Relaxed crystal structures

Mo12(CN)N8 (Imm2), no spin, relaxed in r2SCAN:
{"group": "Imm2", "cell": {"a": 8.536, "b": 7.561, "c": 7.369}, "sites": [["Mo", "2a", 0, 0, 0], ["Mo", "4c", 0.3197, 0, 0.0127], ["Mo", "2a", 0, 0, 0.3463], ["Mo", "4c", 0.3401, 0, 0.3682], ["Mo", "4d", 0, 0.2015, 0.6786], ["Mo", "8e", 0.3223, 0.2263, 0.682], ["N", "2b", 0, 0.5, 0.1133], ["N", "4c", 0.1667, 0, 0.5748], ["N", "4d", 0, 0.2556, 0.3834], ["N", "8e", 0.3382, 0.2934, 0.3966], ["C", "2b", 0, 0.5, 0.3049]]}

NeMo12N9 (Imm2), no spin, relaxed in r2SCAN:
{"group": "Imm2", "cell": {"a": 8.653, "b": 7.551, "c": 7.535}, "sites": [["Mo", "2a", 0, 0, 0], ["Mo", "4c", 0.2826, 0, 0.0793], ["Mo", "2a", 0, 0, 0.3368], ["Mo", "4c", 0.339, 0, 0.4007], ["Mo", "4d", 0, 0.2078, 0.6994], ["Mo", "8e", 0.3274, 0.2079, 0.714], ["N", "2b", 0, 0.5, 0.1201], ["N", "4c", 0.1709, 0, 0.6021], ["N", "4d", 0, 0.2381, 0.4096], ["N", "8e", 0.342, 0.2921, 0.4172], ["Ne", "2b", 0, 0.5, 0.4464]]}

Mo12N8F (Cm), no spin, relaxed in r2SCAN:
{"group": "Im", "cell": {"a": 7.65, "b": 8.54, "c": 7.113, "beta": 89.14}, "sites": [["Mo", "2a", 0, 0, 0], ["Mo", "4b", 0.0199, 0.32, 0.0167], ["Mo", "2a", 0.3483, 0, 0.9847], ["Mo", "4b", 0.3566, 0.3336, 0.005], ["Mo", "2a", 0.6857, 0, 0.2029], ["Mo", "4b", 0.6744, 0.3311, 0.2058], ["Mo", "2a", 0.6807, 0, 0.8014], ["Mo", "4b", 0.6662, 0.323, 0.7906], ["N", "2a", 0.0689, 0, 0.4984], ["N", "4b", 0.0644, 0.3424, 0.5072], ["F", "2a", 0.3688, 0, 0.2898], ["N", "4b", 0.3905, 0.3294, 0.3026], ["N", "2a", 0.3907, 0, 0.695], ["N", "4b", 0.3885, 0.3342, 0.7073]]}
